Relaxed crystal structures

Ca5MnCl12 (C2/m), relaxed in r2SCAN+U+rVV10:
{"group": "C2/m", "cell": {"a": 6.953, "b": 12.043, "c": 11.685, "beta": 101.45}, "sites": [["Ca", "2a", 0, 0, 0], ["Ca", "4g", 0, 0.3334, 0], ["Ca", "4h", 0, 0.1667, 0.5], ["Mn", "2d", 0, 0.5, 0.5], ["Cl", "4i", 0.2255, 0, 0.6193], ["Cl", "4i", 0.3742, 0, 0.1237], ["Cl", "8j", 0.197, 0.3428, 0.6192], ["Cl", "8j", 0.1246, 0.1669, 0.8743]]}

Ni2MnCl6 (P-3m1), relaxed in r2SCAN+U+rVV10:
{"group": "P-3m1", "cell": {"a": 3.532, "c": 17.374}, "sites": [["Mn", "1a", 0, 0, 0], ["Ni", "2d", "1/3", "2/3", 0.6636], ["Cl", "2d", "1/3", "2/3", 0.9158], ["Cl", "2c", 0, 0, 0.2613], ["Cl", "2d", "1/3", "2/3", 0.4116]]}

MnV3Cl8 (P-3m1), relaxed in r2SCAN+U+rVV10:
{"group": "P-3m1", "cell": {"a": 3.612, "c": 23.2}, "sites": [["Mn", "1a", 0, 0, 0], ["V", "2c", 0, 0, 0.2515], ["V", "1b", 0, 0, 0.5], ["Cl", "2d", "1/3", "2/3", 0.0616], ["Cl", "2d", "1/3", "2/3", 0.3108], ["Cl", "2d", "1/3", "2/3", 0.5594], ["Cl", "2d", "1/3", "2/3", 0.8079]]}

MnCl2 (Fd-3m), relaxed in r2SCAN+U+rVV10:
{"group": "Fd-3m", "origin": 2, "cell": {"a": 10.369}, "sites": [["Mn", "16d", 0.5, 0.5, 0.5], ["Cl", "32e", 0.2548, 0.2548, 0.2548]]}

MnZr2Cl6 (P-3m1), relaxed in r2SCAN+U+rVV10:
{"group": "P-3m1", "cell": {"a": 3.454, "c": 18.904}, "sites": [["Mn", "1a", 0, 0, 0], ["Zr", "2d", "1/3", "2/3", 0.3303], ["Cl", "2d", "1/3", "2/3", 0.0793], ["Cl", "2d", "1/3", "2/3", 0.7589], ["Cl", "2d", "1/3", "2/3", 0.5804]]}

MnZrCl4 (P3m1), relaxed in r2SCAN+U+rVV10:
{"group": "P3m1", "cell": {"a": 3.496, "c": 12.39}, "sites": [["Mn", "1a", 0, 0, 0], ["Zr", "1b", "1/3", "2/3", 0.5005], ["Cl", "1b", "1/3", "2/3", 0.1195], ["Cl", "1c", "2/3", "1/3", 0.8805], ["Cl", "1a", 0, 0, 0.3657], ["Cl", "1a", 0, 0, 0.6353]]}

MnTi3Cl8 (P-3m1), relaxed in r2SCAN+U+rVV10:
{"group": "P-3m1", "cell": {"a": 3.709, "c": 23.141}, "sites": [["Mn", "1a", 0, 0, 0], ["Ti", "2c", 0, 0, 0.25], ["Ti", "1b", 0, 0, 0.5], ["Cl", "2d", "1/3", "2/3", 0.0598], ["Cl", "2d", "1/3", "2/3", 0.3103], ["Cl", "2d", "1/3", "2/3", 0.5603], ["Cl", "2d", "1/3", "2/3", 0.8104]]}

MnV3Cl8 (P-3m1), relaxed in r2SCAN+U+rVV10:
{"group": "P-3m1", "cell": {"a": 7.221, "c": 5.802}, "sites": [["Mn", "1a", 0, 0, 0], ["V", "3e", 0.5, 0, 0], ["Cl", "6i", 0.1689, 0.3378, 0.2403], ["Cl", "2d", "1/3", "2/3", 0.7624]]}

MnV5Cl12 (P-3m1), relaxed in r2SCAN+U+rVV10:
{"group": "P-3m1", "cell": {"a": 3.604, "c": 34.797}, "sites": [["Mn", "1a", 0, 0, 0], ["V", "2c", 0, 0, 0.168], ["V", "2c", 0, 0, 0.334], ["V", "1b", 0, 0, 0.5], ["Cl", "2d", "1/3", "2/3", 0.0412], ["Cl", "2d", "1/3", "2/3", 0.2077], ["Cl", "2d", "1/3", "2/3", 0.3737], ["Cl", "2d", "1/3", "2/3", 0.5397], ["Cl", "2d", "1/3", "2/3", 0.7057], ["Cl", "2d", "1/3", "2/3", 0.8717]]}

MnV5Cl12 (C2/m), relaxed in r2SCAN+U+rVV10:
{"group": "C2/m", "cell": {"a": 6.271, "b": 10.757, "c": 11.814, "beta": 100.37}, "sites": [["V", "2a", 0, 0, 0], ["V", "4g", 0, 0.3334, 0], ["V", "4h", 0, 0.1663, 0.5], ["Mn", "2d", 0, 0.5, 0.5], ["Cl", "4i", 0.2041, 0, 0.6206], ["Cl", "4i", 0.3722, 0, 0.119], ["Cl", "8j", 0.2111, 0.3307, 0.6201], ["Cl", "8j", 0.1279, 0.1667, 0.8812]]}

MnV5Cl12 (P-3m1), relaxed in r2SCAN+U+rVV10:
{"group": "P-3m1", "cell": {"a": 7.165, "c": 17.736}, "sites": [["V", "1a", 0, 0, 0], ["Mn", "2d", "1/3", "2/3", 0.6676], ["V", "3f", 0.5, 0, 0.5], ["V", "6i", 0.1666, 0.8334, 0.8349], ["Cl", "2c", 0, 0, 0.2438], ["Cl", "2d", "1/3", "2/3", 0.9134], ["Cl", "2d", "1/3", "2/3", 0.4213], ["Cl", "6i", 0.5042, 0.4958, 0.2458], ["Cl", "6i", 0.1711, 0.8289, 0.5808], ["Cl", "6i", 0.8388, 0.1612, 0.9162]]}
